Relaxed surfaces of CaIr2Si2 (I4/mmm)

Miller indices refer to the conventional cell with roughly a = 4.1 Å, c = 10.0 Å. A slab's termination, or an adsorbate's site, needn't be the most stable one. Unless it was free, the lattice is the bulk crystal's, which may come from another functional.

A (001) slab (6 Ca, 12 Ir and 12 Si atoms), relaxed in r2SCAN:
30
Lattice="5.7797 0 0 0 5.7797 0 0 0 29.9897" pbc="T T F"
Ca 0 0 7.731
Si 2.89 0 8.785
Si 0 2.89 8.787
Ir 1.453 1.453 10.022
Ir 4.326 1.453 10.022
Ir 1.453 4.326 10.022
Ir 4.326 4.326 10.022
Si 0 0 11.226
Si 2.89 2.89 11.255
Ca 2.89 0 12.522
Ca 0 2.89 12.526
Si 0 0 13.755
Si 2.89 2.89 13.764
Ir 1.444 1.445 14.995
Ir 4.336 1.445 14.995
Ir 1.444 4.335 14.995
Ir 4.336 4.335 14.995
Si 2.89 0 16.226
Si 0 2.89 16.234
Ca 0 0 17.464
Ca 2.89 2.89 17.468
Si 2.89 0 18.735
Si 0 2.89 18.763
Ir 1.453 1.436 19.967
Ir 4.326 1.436 19.967
Ir 1.453 4.343 19.967
Ir 4.326 4.343 19.967
Si 0 0 21.203
Si 2.89 2.89 21.205
Ca 0 2.89 22.258

A (001) slab (3 Ca, 6 Ir and 6 Si atoms), relaxed in r2SCAN with the first 5 atoms held:
15
Lattice="4.0868 0 0 0 4.0868 0 0 0 28.7299" pbc="T T F"
Si 2.043 2.043 12.5
Ir 2.043 0 13.735
Ir 0 2.043 13.735
Si 0 0 14.97
Ca 2.043 2.043 16.23
Si 0 0 7.649
Ir 2.043 0 8.82
Ir 0 2.043 8.82
Si 2.043 2.043 10.008
Ca 0 0 11.25
Si 0 0 17.509
Ir 2.043 0 18.743
Ir 0 2.043 18.743
Si 2.043 2.043 20.033
Ca 0 0 21.074

A (105) slab (12 Ca, 24 Ir and 24 Si atoms), relaxed in r2SCAN:
60
Lattice="8.1737 0 0 -2.0434 11.3705 0 0 0 25.781" pbc="T T F"
Ca 0.001 0.144 7.684
Si 2.056 2.46 7.866
Si 6.119 2.458 7.864
Ir 2.04 4.774 8.231
Ir 6.134 4.772 8.224
Ir 0 2.949 8.933
Ir 4.088 2.917 8.941
Si -0.001 5.407 9.046
Si 4.089 5.352 9.074
Ca 2.05 7.729 9.257
Ca 6.123 7.709 9.317
Si 0.007 10.066 9.532
Si 4.08 10.066 9.535
Ir 2.047 1.083 9.796
Ir 6.127 1.083 9.796
Ir 2.043 10.62 10.644
Ir 6.131 10.615 10.66
Si 0 1.606 10.888
Si 4.087 1.6 10.903
Ca 2.046 4.057 11.082
Ca 6.128 4.054 11.08
Si 0.001 6.41 11.318
Si 4.086 6.4 11.333
Ir -0.003 8.788 11.557
Ir 4.09 8.783 11.556
Ir 2.042 6.964 12.432
Ir 6.132 6.954 12.444
Si 2.044 9.338 12.643
Si 6.13 9.325 12.66
Ca 2.032 0.354 12.891
Ca 6.142 0.353 12.89
Si 4.087 2.74 13.138
Si 0.001 2.753 13.121
Ir -0.002 5.124 13.336
Ir 4.088 5.114 13.349
Ir 2.041 3.295 14.225
Ir 6.133 3.29 14.224
Si 2.044 5.677 14.448
Si 6.129 5.667 14.463
Ca 0.002 8.024 14.701
Ca 4.085 8.021 14.699
Si 2.043 10.478 14.878
Si 6.13 10.472 14.893
Ir 0 1.463 15.121
Ir 4.087 1.458 15.137
Ir 0.003 10.995 15.985
Ir 4.083 10.995 15.985
Si 2.05 2.012 16.246
Si 6.124 2.012 16.249
Ca 4.081 4.349 16.524
Ca 0.007 4.369 16.464
Si 2.042 6.726 16.707
Si 6.131 6.67 16.735
Ir 6.13 9.129 16.848
Ir 2.043 9.161 16.84
Ir -0.004 7.305 17.557
Ir 4.09 7.304 17.55
Si 0.012 9.619 17.916
Si 4.075 9.618 17.915
Ca -0.001 0.563 18.097
